Relaxed structures from a DFT study of an O vacancy holding one H in amorphous InGaZnO4 of low density (5.53 g/cm³)

They can include metastable forms and reference structures, such as a clean host or a free molecule. Learned potentials proposed many of the starting structures, and made any amorphous part.

A periodic cell (24 Ga, 1 H, 24 In, 95 O and 24 Zn atoms, charge -1), relaxed in HSE06:
168
Lattice="13.19 0 0 0 13.19 0 0 0 13.19" pbc="T T T"
O 1.666 3.665 0.079
In 8.045 4.699 0.139
Zn 8.537 7.628 0.102
O 11.316 11.696 0.345
O 5.7 0.881 0.407
In 11.402 4.697 0.387
Ga 3.155 7.201 0.469
Zn 12.058 7.959 0.547
O 0.372 0.726 0.586
O 9.999 8.808 0.608
Ga 5.838 9.34 0.561
Zn 9.404 12.572 0.632
O 9.952 1.238 0.708
O 4.439 3.764 0.702
O 4.685 7.985 1.12
O 7.4 3.021 1.294
Zn 11.765 1.169 1.514
O 7.755 6.347 1.474
O 0.674 11.106 1.554
O 9.796 4.613 1.73
Zn 1.377 4.564 1.785
O 2.284 6.368 1.822
O 3.521 12.545 1.825
Zn 1.595 12.856 1.856
O 12.704 4.741 2.041
Ga 12.097 11.313 1.983
O 8.667 11.498 2.023
O 6.904 8.976 2.138
O 12.964 7.921 2.239
In 6.36 1.329 2.31
In 9.201 2.661 2.419
Ga 4.17 3.864 2.492
In 6.051 7.003 2.508
In 9.098 9.536 2.507
O 11.646 12.845 2.94
O 11.274 2.398 3.011
O 2.488 3.716 3.102
O 5.213 5.238 3.114
Ga 1.269 7.24 3.084
O 11.138 10.219 3.131
Ga 4.547 11.707 3.128
O 8.223 1.082 3.233
O 5.234 2.659 3.436
In 9.135 5.888 3.352
O 9.804 7.821 3.406
O 1.046 0.327 3.584
Ga 11.964 4.038 3.559
Zn 11.673 8.363 3.607
Ga 6.072 9.905 3.594
O 5.937 12.892 3.558
In 7.978 12.344 3.826
Zn 12.543 1.077 4.116
O 8.318 3.978 4.103
O 2.155 8.402 4.226
Ga 6.511 4.474 4.278
O 7.113 6.4 4.32
H 3.468 0.875 4.444
O 10.888 5.215 4.438
O 7.737 10.28 4.386
O 0.839 5.986 4.478
O 3.283 11.384 4.466
Zn 11.048 11.706 4.482
O 5.291 8.55 4.606
Ga 2.324 12.93 4.7
Zn 1.639 4.193 4.783
O 13.046 3.268 4.914
Zn 3.465 9.502 5.155
In 4.412 2.248 5.348
O 12.464 8.105 5.383
O 9.348 12.075 5.461
Zn 12.067 6.176 5.634
Zn 1.261 7.533 5.669
Ga 6.388 7.501 5.69
O 5.782 3.77 5.791
O 11.725 1.061 5.881
O 12.096 11.168 5.97
O 2.659 3.174 6.088
Zn 9.059 3.756 6.103
O 7.902 8.241 6.449
O 1.72 12.903 6.41
Ga 12.283 2.712 6.533
In 8.312 10.337 6.536
O 8.095 5.284 6.847
In 10.046 0.307 6.889
O 4.754 0.93 6.894
O 8.776 1.97 6.93
In 11.854 9.309 6.882
O 5.407 6.697 6.983
O 10.87 3.712 7.148
O 10.667 6.701 7.114
O 3.44 9.685 7.151
Zn 6.2 4.947 7.274
Ga 8.837 6.88 7.337
O 6.575 11.156 7.27
O 13.07 5.429 7.384
In 0.032 12.163 7.358
O 1.456 7.612 7.515
O 10.006 9.646 7.703
Ga 2.01 3.027 7.776
In 3.198 13.083 7.832
O 0.287 2.357 7.933
Ga 11.361 5.249 8.046
O 0.262 10.093 8.096
Ga 2.028 9.215 8.18
Zn 6.942 12.737 8.19
Zn 5.108 10.285 8.263
O 8.912 12.49 8.34
Zn 5.154 2.118 8.397
O 11.662 13.16 8.412
Ga 1.245 6.079 8.508
O 2.243 4.568 8.665
Zn 4.982 7.422 8.728
O 3.096 1.85 8.82
O 5.443 3.975 8.841
In 8.307 2.227 8.916
O 6.589 1.116 9.139
O 8.84 7.362 9.12
O 4.01 11.707 9.09
O 1.327 12.749 9.055
Ga 9.938 8.887 9.417
O 5.874 8.969 9.428
O 8.255 4.171 9.531
O 3.262 6.854 9.5
In 13.081 1.029 9.595
Zn 3.863 4.963 9.681
O 11.652 8.205 9.821
O 11.247 5.304 9.869
O 1.903 9.274 10.042
O 5.976 6.261 10.098
In 10.125 12.589 10.05
Ga 6.609 4.58 10.235
O 0.736 6.584 10.276
In 12.98 9.86 10.263
O 11.103 10.771 10.279
O 9.419 1.356 10.36
In 7.283 7.83 10.552
In 2.612 11.724 10.616
Ga 2.946 1.877 10.683
Zn 9.465 5.217 10.651
Ga 12.145 6.666 10.748
Ga 2.29 7.492 10.921
O 8.902 9.352 10.867
O 1.117 1.987 11.005
O 3.752 3.467 11.07
O 11.769 0.556 11.179
O 0.66 11.448 11.443
O 3.467 0.339 11.468
O 8.409 6.343 11.845
O 6.659 3.935 11.917
In 10.367 2.039 12.01
Zn 7.546 10.65 11.994
O 9.044 11.848 11.994
O 3.254 6.071 12.212
In 10.486 10.163 12.231
O 9.79 4.02 12.252
O 12.552 9.288 12.384
O 11.842 6.428 12.544
O 7.029 8.718 12.513
O 3.156 10.965 12.482
Zn 12.696 12.627 12.454
Ga 3.262 4.293 12.613
O 2.09 8.277 12.622
Ga 0.613 2.283 12.751
Zn 5.873 2.645 12.991
O 12.097 2.847 12.958
In 1.307 10.147 13.044
O 5.953 11.04 13.113
In 4.431 12.514 13.121

A periodic cell (24 Ga, 24 In, 96 O and 24 Zn atoms), relaxed in r2SCAN:
168
Lattice="13.19 0 0 0 13.19 0 0 0 13.19" pbc="T T T"
O 1.66 3.664 0.003
O 5.913 11.05 0.006
In 8.043 4.724 0.176
Zn 8.551 7.625 0.226
O 5.724 0.858 0.288
O 11.325 11.697 0.345
In 11.412 4.69 0.361
Ga 3.159 7.196 0.443
Zn 12.101 7.92 0.522
O 0.35 0.732 0.557
Ga 5.801 9.351 0.649
Zn 9.453 12.584 0.625
O 9.929 1.254 0.715
O 4.424 3.717 0.68
O 10.04 8.776 0.66
O 4.657 7.979 1.183
O 7.415 3.027 1.304
Zn 11.779 1.245 1.441
O 7.708 6.406 1.581
O 0.708 11.171 1.613
Zn 1.419 4.486 1.736
O 9.788 4.671 1.708
O 2.296 6.3 1.767
O 3.375 12.74 1.8
O 12.751 4.734 2.016
Ga 12.107 11.302 1.977
O 8.725 11.483 2.008
Zn 1.475 13.005 1.96
In 6.478 1.274 2.165
O 12.938 7.856 2.229
O 6.768 9.137 2.301
In 9.211 2.699 2.439
Ga 4.235 3.749 2.496
In 9.1 9.53 2.51
In 5.978 7.046 2.663
O 11.628 12.833 2.933
O 11.269 2.454 2.978
Ga 1.255 7.15 3.014
O 2.527 3.661 3.076
O 5.294 5.119 3.131
O 11.159 10.199 3.122
O 6.084 12.665 3.192
O 8.235 1.12 3.31
Ga 4.289 12.378 3.326
O 5.193 2.409 3.373
In 9.151 5.925 3.368
O 0.942 0.836 3.544
Ga 12.004 4.077 3.547
O 9.775 7.877 3.515
Zn 11.681 8.352 3.605
In 8.098 12.346 3.81
Ga 6.067 9.889 3.892
O 4.407 10.651 3.903
Zn 12.289 1.098 4.085
O 8.394 3.973 4.143
O 2.129 8.386 4.08
Ga 6.601 4.492 4.328
O 10.935 5.271 4.416
O 7.166 6.358 4.403
O 0.913 5.939 4.469
Zn 11.098 11.642 4.502
O 5.334 8.324 4.618
O 7.68 10.383 4.566
O 3.658 0.201 4.733
Zn 1.671 4.132 4.712
Ga 1.958 0.903 5
O 13.055 3.362 4.966
Zn 3.45 9.361 5.009
O 12.53 8.075 5.343
In 4.78 1.958 5.376
O 9.415 12.097 5.46
Zn 12.19 6.137 5.591
Zn 1.289 7.571 5.599
O 2.562 2.554 5.845
O 5.846 3.692 5.795
Ga 6.455 7.419 5.808
O 11.634 1.16 5.873
O 12.067 11.035 5.988
Zn 9.102 3.801 6.131
O 1.613 12.98 6.409
Ga 12.244 2.774 6.55
O 7.873 8.299 6.586
In 8.325 10.464 6.714
O 3.031 10.205 6.782
In 10 0.338 6.903
O 8.129 5.334 6.874
In 11.756 9.13 6.902
O 5.049 0.67 6.991
O 8.74 2.017 6.952
O 10.879 3.845 7.141
O 5.431 6.607 7.064
O 10.707 6.859 7.117
In 3.499 12.359 7.124
Zn 6.269 4.86 7.324
O 6.439 11.16 7.313
O 13.117 5.599 7.371
Ga 8.861 6.936 7.419
O 1.82 7.634 7.38
In 13.183 12.05 7.367
Ga 2.028 2.817 7.665
O 9.978 9.648 7.798
O 0.256 2.352 7.917
Ga 11.414 5.38 8.04
O 2.412 4.528 8.147
Ga 1.988 9.326 8.056
O 0.172 9.958 8.096
Zn 6.814 12.853 8.095
O 8.794 12.363 8.24
Ga 1.451 6.105 8.388
O 11.563 13.115 8.375
Zn 5.048 1.931 8.57
Zn 5.409 10.393 8.744
O 3.103 1.782 8.761
O 5.49 3.873 8.846
Zn 5.028 7.321 8.81
In 8.251 2.282 8.942
O 4.017 11.658 9.011
O 1.158 12.576 9.075
O 8.913 7.312 9.23
O 6.591 1.108 9.278
Zn 3.82 4.778 9.507
O 3.273 6.678 9.451
Ga 9.983 8.896 9.514
In 13.029 0.951 9.556
O 8.264 4.223 9.557
O 5.853 8.87 9.624
O 11.703 8.175 9.846
O 11.274 5.292 9.856
O 1.993 9.254 9.937
In 10.058 12.521 10.003
O 6.038 6.259 10.15
O 0.817 6.53 10.173
O 9.408 1.312 10.294
Ga 6.594 4.56 10.255
In 13.017 9.845 10.273
O 11.08 10.713 10.275
In 2.574 11.767 10.523
Ga 2.892 1.842 10.604
Zn 9.49 5.272 10.655
Ga 12.238 6.62 10.715
In 7.35 7.79 10.694
O 1.065 1.976 10.934
Ga 2.342 7.456 10.871
O 8.902 9.33 10.947
O 3.69 3.457 10.995
O 11.721 0.507 11.171
O 3.434 0.339 11.434
O 0.662 11.421 11.476
O 6.643 3.959 11.95
In 10.336 2.019 11.969
O 8.467 6.352 11.953
O 9.039 11.845 12.01
O 9.784 4.012 12.231
O 3.299 6.079 12.179
Zn 7.543 10.676 12.151
In 10.502 10.144 12.267
O 12.572 9.292 12.419
O 3.174 10.965 12.417
Zn 12.694 12.619 12.435
O 11.939 6.397 12.513
Ga 3.277 4.295 12.567
O 2.104 8.279 12.571
Ga 0.606 2.275 12.691
O 7.065 8.739 12.659
Zn 5.829 2.626 12.918
O 12.08 2.805 12.971
In 1.346 10.173 13.082
In 4.372 12.523 13.116

A periodic cell (24 Ga, 1 H, 24 In, 95 O and 24 Zn atoms, charge +1), relaxed in r2SCAN:
168
Lattice="13.19 0 0 0 13.19 0 0 0 13.19" pbc="T T T"
O 1.631 3.656 -0.001
In 8.006 4.754 0.105
Zn 8.286 7.699 0.114
O 5.936 11.134 0.052
In 4.344 12.514 0.091
In 11.369 4.682 0.31
O 11.289 11.738 0.349
O 5.681 0.886 0.41
Zn 12.862 7.701 0.359
Ga 3.072 7.166 0.465
O 0.324 0.747 0.586
O 9.476 9.082 0.616
Ga 5.656 9.41 0.572
Zn 9.387 12.611 0.588
O 9.891 1.29 0.698
O 4.414 3.769 0.72
O 7.425 2.985 1.229
O 4.509 8.057 1.158
Zn 11.733 1.212 1.468
O 7.555 6.423 1.492
O 9.737 4.716 1.621
O 0.687 11.235 1.626
Zn 1.351 4.413 1.768
O 2.308 6.2 1.8
O 12.676 4.719 2.016
Ga 12.079 11.353 1.979
O 3.466 12.793 1.989
Zn 1.521 13.04 2.025
O 8.618 11.691 2.075
O 13.115 7.853 2.23
O 6.625 9.202 2.241
In 6.36 1.371 2.257
In 9.166 2.726 2.397
Ga 4.188 3.842 2.56
In 5.867 7.137 2.64
In 8.97 9.655 2.559
O 11.184 2.434 2.976
O 11.607 12.857 2.979
O 2.481 3.549 3.058
Ga 1.361 7.087 3.107
O 11.117 10.212 3.068
O 5.064 5.32 3.227
In 9.04 6.029 3.178
O 9.778 7.912 3.385
O 5.481 2.792 3.476
Ga 11.91 4.059 3.535
Zn 11.692 8.354 3.468
O 0.961 0.814 3.618
O 8.093 1.315 3.632
Ga 4.088 12.641 3.788
Ga 6 9.959 3.871
In 8.068 12.422 3.903
O 5.951 13.181 3.93
O 8.348 4.075 3.973
Zn 12.342 1.117 4.143
O 4.417 10.826 4.108
Ga 6.476 4.5 4.21
O 2.262 8.298 4.193
O 7.14 6.391 4.305
O 7.681 10.396 4.441
O 10.811 5.23 4.464
O 0.93 5.849 4.51
Zn 11.125 11.599 4.508
O 5.351 8.38 4.618
Zn 1.621 3.953 4.723
Ga 2.283 0.758 4.867
O 12.923 3.328 4.955
O 12.523 8.03 5.246
Zn 3.564 9.321 5.164
In 6.627 1.706 5.361
O 9.422 12.012 5.484
Zn 12.235 6.094 5.554
Zn 1.302 7.532 5.629
Zn 9.352 4.367 5.719
Ga 6.493 7.409 5.752
O 11.52 1.138 5.894
O 2.392 2.449 5.869
O 6.244 3.674 5.85
O 12.099 10.959 5.978
H 4.179 1.74 6.194
O 1.706 12.839 6.313
O 7.901 8.351 6.493
O 4.832 1.16 6.644
Ga 12.155 2.749 6.564
In 8.347 10.432 6.71
O 8.27 1.531 6.803
O 8.271 5.509 6.821
In 11.85 9.044 6.905
In 9.989 0.215 6.953
O 5.476 6.557 6.982
O 10.664 3.715 7.123
O 10.798 6.844 7.109
O 3.361 9.671 7.118
O 6.475 11.223 7.216
Zn 6.464 4.914 7.329
O 13.009 5.258 7.327
In 0.032 11.995 7.326
Ga 8.959 7.108 7.395
O 1.353 7.528 7.482
Ga 1.911 2.78 7.622
O 10.021 9.537 7.764
In 3.106 12.923 7.793
O 0.156 2.288 7.946
Ga 11.287 5.261 7.996
O 0.243 9.97 8.149
O 2.343 4.432 8.203
Ga 1.987 9.1 8.191
Zn 5.072 10.237 8.189
O 8.856 12.217 8.336
Zn 6.918 12.68 8.302
Zn 5.074 2.12 8.411
Ga 1.263 5.917 8.383
O 11.612 12.992 8.384
O 3.092 1.712 8.744
Zn 4.942 7.303 8.691
In 8.186 2.268 8.806
O 5.45 3.955 8.799
O 1.298 12.632 9.037
O 6.487 1.09 9.145
O 4.051 11.698 9.089
O 8.922 7.339 9.222
O 5.809 8.905 9.3
O 8.165 4.205 9.441
O 3.196 6.67 9.39
Zn 3.784 4.802 9.491
In 12.995 0.903 9.573
Ga 9.991 8.942 9.55
O 11.167 5.236 9.812
O 11.696 8.136 9.874
O 9.469 1.368 10.115
O 5.963 6.283 10.095
O 1.933 9.111 10.075
In 10.059 12.489 10.081
Ga 6.538 4.595 10.241
O 0.751 6.343 10.177
In 12.999 9.792 10.334
O 11.062 10.645 10.325
In 7.231 7.886 10.525
Zn 9.363 5.322 10.566
Ga 2.902 1.788 10.654
Ga 12.167 6.53 10.659
In 2.652 11.659 10.659
O 1.068 1.894 10.944
Ga 2.251 7.307 10.885
O 8.807 9.375 10.908
O 3.654 3.434 10.987
O 11.68 0.464 11.179
O 3.434 0.288 11.516
O 0.687 11.416 11.474
In 10.283 2.04 11.908
O 6.603 3.933 11.908
O 8.35 6.382 11.872
O 9.005 11.889 11.982
O 9.732 4.037 12.148
Zn 7.528 10.642 12.116
O 3.231 6.08 12.162
In 10.468 10.12 12.337
O 12.047 6.339 12.479
O 6.777 8.753 12.472
O 12.52 9.307 12.491
Zn 12.702 12.621 12.465
Ga 3.256 4.274 12.578
O 3.19 10.867 12.562
Ga 0.571 2.269 12.688
O 1.787 8.124 12.695
O 12.04 2.814 12.883
Zn 5.825 2.648 12.973
In 1.308 10.174 13.151

A periodic cell (24 Ga, 1 H, 24 In, 95 O and 24 Zn atoms, charge +1), relaxed in HSE06:
168
Lattice="13.19 0 0 0 13.19 0 0 0 13.19" pbc="T T T"
O 1.633 3.644 0.005
O 5.924 11.118 0.031
In 8.005 4.748 0.1
Zn 8.297 7.695 0.093
In 4.357 12.514 0.106
In 11.367 4.679 0.31
O 11.293 11.731 0.348
O 5.688 0.882 0.44
Zn 12.852 7.707 0.358
Ga 3.074 7.175 0.468
O 0.309 0.756 0.585
O 9.469 9.099 0.599
Ga 5.673 9.396 0.561
Zn 9.388 12.602 0.581
O 9.899 1.284 0.693
O 4.404 3.766 0.716
O 4.529 8.044 1.143
O 7.438 2.982 1.232
Zn 11.723 1.189 1.485
O 7.564 6.416 1.477
O 9.741 4.715 1.616
O 0.684 11.23 1.607
Zn 1.351 4.433 1.761
O 2.294 6.228 1.802
O 12.668 4.699 2.01
Ga 12.082 11.35 1.975
O 3.471 12.787 1.992
Zn 1.521 13.035 2.035
O 8.63 11.694 2.089
O 13.103 7.849 2.233
O 6.63 9.194 2.232
In 6.366 1.386 2.272
In 9.167 2.734 2.4
In 8.98 9.661 2.539
Ga 4.189 3.851 2.554
In 5.884 7.129 2.623
O 11.175 2.437 2.976
O 11.628 12.854 2.981
O 2.485 3.583 3.058
Ga 1.353 7.104 3.114
O 11.117 10.219 3.068
O 5.082 5.323 3.204
In 9.039 6.031 3.156
O 9.769 7.912 3.347
O 5.48 2.804 3.463
Ga 11.903 4.06 3.533
Zn 11.685 8.358 3.469
O 0.967 0.801 3.635
O 8.094 1.317 3.634
Ga 4.099 12.636 3.79
O 5.961 0.007 3.941
Ga 6.005 9.944 3.859
In 8.06 12.426 3.9
O 8.353 4.086 3.956
Zn 12.347 1.128 4.15
O 4.435 10.824 4.104
Ga 6.483 4.494 4.19
O 2.242 8.309 4.209
O 7.144 6.388 4.287
O 7.674 10.407 4.43
O 10.808 5.235 4.452
O 0.911 5.861 4.506
Zn 11.12 11.604 4.505
O 5.359 8.371 4.604
Zn 1.613 3.954 4.721
Ga 2.287 0.748 4.883
O 12.912 3.326 4.953
Zn 3.567 9.324 5.16
O 12.501 8.045 5.265
In 6.642 1.703 5.375
O 9.407 12.011 5.482
Zn 12.208 6.108 5.566
Zn 1.283 7.521 5.635
Zn 9.353 4.395 5.715
Ga 6.497 7.399 5.736
O 6.263 3.667 5.827
O 11.499 1.147 5.894
O 2.385 2.443 5.878
O 12.1 10.992 5.986
H 4.192 1.746 6.194
O 1.71 12.835 6.335
O 7.908 8.346 6.464
O 4.848 1.175 6.642
Ga 12.146 2.749 6.563
In 8.338 10.416 6.688
O 8.262 1.507 6.83
O 8.254 5.513 6.818
In 9.991 0.203 6.949
In 11.842 9.089 6.893
O 5.479 6.566 6.974
O 10.671 3.729 7.116
O 10.782 6.833 7.111
O 3.359 9.663 7.127
Zn 6.44 4.909 7.312
O 13.001 5.276 7.337
O 6.503 11.203 7.253
In 0.036 11.999 7.341
Ga 8.949 7.105 7.386
O 1.382 7.517 7.486
Ga 1.907 2.778 7.624
O 10.019 9.547 7.752
In 3.087 12.927 7.817
O 0.151 2.294 7.945
Ga 11.284 5.264 8.002
O 0.239 9.97 8.142
O 2.326 4.428 8.207
Ga 1.984 9.094 8.193
Zn 5.067 10.235 8.208
Zn 6.956 12.669 8.326
Zn 5.082 2.108 8.418
Ga 1.256 5.916 8.391
O 8.888 12.237 8.355
O 11.627 13.008 8.376
O 3.089 1.709 8.748
Zn 4.948 7.292 8.699
In 8.187 2.233 8.834
O 5.448 3.949 8.803
O 1.288 12.646 9.048
O 4.02 11.696 9.097
O 6.489 1.078 9.161
O 8.905 7.368 9.2
O 5.805 8.897 9.316
O 8.161 4.167 9.446
O 3.2 6.659 9.409
Zn 3.774 4.789 9.487
Ga 9.989 8.939 9.539
In 12.995 0.916 9.569
O 11.159 5.251 9.813
O 11.688 8.143 9.895
O 9.472 1.362 10.144
O 5.99 6.273 10.085
O 1.905 9.088 10.071
In 10.08 12.495 10.088
Ga 6.542 4.582 10.24
O 0.743 6.341 10.181
In 12.997 9.787 10.334
O 11.072 10.653 10.327
In 7.237 7.881 10.514
Zn 9.363 5.27 10.58
Ga 2.898 1.791 10.659
Ga 12.162 6.533 10.667
In 2.652 11.693 10.681
Ga 2.243 7.302 10.885
O 8.82 9.369 10.904
O 1.069 1.882 10.95
O 3.643 3.433 10.993
O 11.692 0.47 11.169
O 3.448 0.301 11.525
O 0.693 11.407 11.467
In 10.291 2.035 11.921
O 6.608 3.926 11.909
O 8.359 6.365 11.865
O 9.013 11.881 11.976
Zn 7.53 10.636 12.096
O 9.726 4.019 12.166
O 3.21 6.079 12.175
In 10.473 10.122 12.326
O 12.04 6.334 12.485
O 6.786 8.746 12.456
O 12.524 9.314 12.489
Zn 12.704 12.619 12.46
Ga 3.247 4.275 12.579
O 3.177 10.901 12.566
Ga 0.562 2.272 12.688
O 1.801 8.142 12.698
O 12.041 2.839 12.842
Zn 5.824 2.648 12.987
In 1.312 10.178 13.138

A periodic cell (24 Ga, 1 H, 24 In, 95 O and 24 Zn atoms, charge +1), relaxed in r2SCAN:
168
Lattice="13.19 0 0 0 13.19 0 0 0 13.19" pbc="T T T"
In 8.012 4.772 0.14
Zn 8.356 7.714 0.135
O 5.957 11.157 0.135
In 4.374 12.545 0.053
O 5.687 0.934 0.349
In 11.37 4.723 0.325
Zn 12.875 7.732 0.371
O 11.316 11.742 0.364
Ga 3.122 7.234 0.457
O 0.367 0.768 0.564
O 4.411 3.958 0.597
O 9.545 9.088 0.636
Ga 5.726 9.421 0.628
O 9.903 1.285 0.713
Zn 9.409 12.586 0.67
O 4.596 8.039 1.182
O 7.348 3.094 1.359
Zn 11.761 1.235 1.46
O 7.642 6.441 1.517
O 0.727 11.244 1.638
Zn 1.323 4.523 1.682
O 9.747 4.719 1.661
O 2.422 6.239 1.815
O 12.689 4.808 1.99
Ga 12.116 11.361 1.988
O 3.488 12.92 1.975
Zn 1.516 13.054 1.974
In 6.54 1.263 2.154
O 13.162 7.882 2.239
O 8.614 11.68 2.166
O 6.699 9.184 2.284
In 9.231 2.746 2.404
Ga 4.094 4.037 2.388
In 5.971 7.091 2.63
In 9.032 9.673 2.58
H 4.067 1.684 2.657
O 4.752 2.298 3.005
O 11.275 2.476 2.97
O 2.442 3.687 2.995
O 11.676 12.89 2.96
Ga 1.411 7.114 3.108
O 11.169 10.239 3.102
O 5.322 5.125 3.151
O 8.226 1.195 3.328
In 9.204 5.995 3.314
O 9.815 7.939 3.426
Ga 12.004 4.101 3.537
Zn 11.735 8.37 3.488
O 1.047 0.825 3.592
Ga 4.118 12.522 3.702
O 5.902 0.03 3.879
Ga 6.052 9.914 3.904
O 4.433 10.751 4.046
In 8.029 12.468 4.019
Zn 12.413 1.156 4.105
O 8.465 4.006 4.105
O 2.261 8.335 4.214
Ga 6.705 4.563 4.304
O 7.211 6.401 4.34
O 10.946 5.303 4.391
O 0.977 5.888 4.502
O 7.679 10.415 4.545
Zn 11.125 11.68 4.504
O 5.37 8.333 4.617
Zn 1.673 4.027 4.714
Ga 2.283 0.716 4.894
O 13.032 3.313 4.93
In 4.971 1.731 5.196
Zn 3.584 9.285 5.197
O 12.51 8.061 5.301
O 9.449 12.068 5.517
O 5.917 3.522 5.592
Zn 12.147 6.146 5.636
Zn 1.277 7.53 5.636
O 2.603 2.471 5.791
Ga 6.488 7.399 5.788
O 11.708 1.071 5.897
O 12.136 11.047 5.966
Zn 9.113 3.706 6.084
O 1.767 12.827 6.313
Ga 12.283 2.721 6.543
O 7.925 8.236 6.56
In 8.387 10.392 6.747
O 8.108 5.256 6.783
O 8.723 1.923 6.914
O 5.417 6.489 6.934
In 11.889 9.172 6.899
In 10.065 0.297 6.964
O 4.901 0.699 6.954
O 10.712 6.702 7.116
O 3.412 9.697 7.12
O 10.842 3.682 7.152
Zn 6.26 4.755 7.201
O 13.08 5.34 7.349
O 6.528 11.127 7.285
In 0.06 12.089 7.32
Ga 8.878 6.836 7.385
O 1.395 7.59 7.485
Ga 2.068 2.788 7.577
O 10.066 9.561 7.785
In 3.212 12.899 7.8
O 0.319 2.277 7.888
Ga 11.375 5.22 8.037
O 2.451 4.477 8.081
O 0.281 10.045 8.149
Ga 2.018 9.161 8.185
Zn 6.894 12.691 8.239
Zn 5.104 10.213 8.264
O 8.884 12.307 8.312
Zn 5.157 1.974 8.445
Ga 1.364 5.962 8.373
O 11.657 13.056 8.413
Zn 4.968 7.262 8.667
O 3.139 1.735 8.763
O 5.505 3.852 8.766
In 8.281 2.248 8.914
O 1.352 12.677 9.03
O 6.614 1.056 9.224
O 8.901 7.227 9.2
O 4.045 11.623 9.153
O 5.822 8.834 9.329
Zn 3.86 4.801 9.422
O 3.203 6.662 9.351
O 8.254 4.204 9.494
Ga 9.981 8.814 9.503
In 13.061 0.953 9.572
O 11.224 5.22 9.856
O 11.72 8.132 9.851
O 5.95 6.217 10.083
O 1.942 9.119 10.074
In 10.084 12.499 10.081
Ga 6.599 4.552 10.212
O 0.8 6.347 10.18
O 9.453 1.317 10.277
In 13.002 9.818 10.321
O 11.098 10.692 10.347
Ga 2.925 1.834 10.639
Zn 9.412 5.335 10.605
In 7.237 7.835 10.552
Ga 12.221 6.538 10.663
In 2.646 11.701 10.672
O 1.097 1.979 10.936
O 3.681 3.488 10.938
Ga 2.277 7.346 10.858
O 8.863 9.302 10.88
O 11.752 0.522 11.183
O 3.435 0.337 11.521
O 0.7 11.434 11.474
O 6.68 3.907 11.895
O 8.36 6.395 11.896
In 10.327 2.052 11.964
O 9.024 11.854 12.037
O 3.255 6.184 12.119
O 9.756 4.057 12.202
Zn 7.551 10.649 12.154
In 10.485 10.122 12.316
Ga 3.22 4.375 12.465
O 12.077 6.366 12.485
O 6.829 8.793 12.491
O 12.544 9.318 12.479
Zn 12.702 12.632 12.457
O 3.199 10.92 12.584
Ga 0.587 2.301 12.679
O 1.814 8.173 12.726
Zn 5.791 2.727 12.994
O 12.064 2.835 12.957
O 1.638 3.721 13.139
In 1.317 10.198 13.146
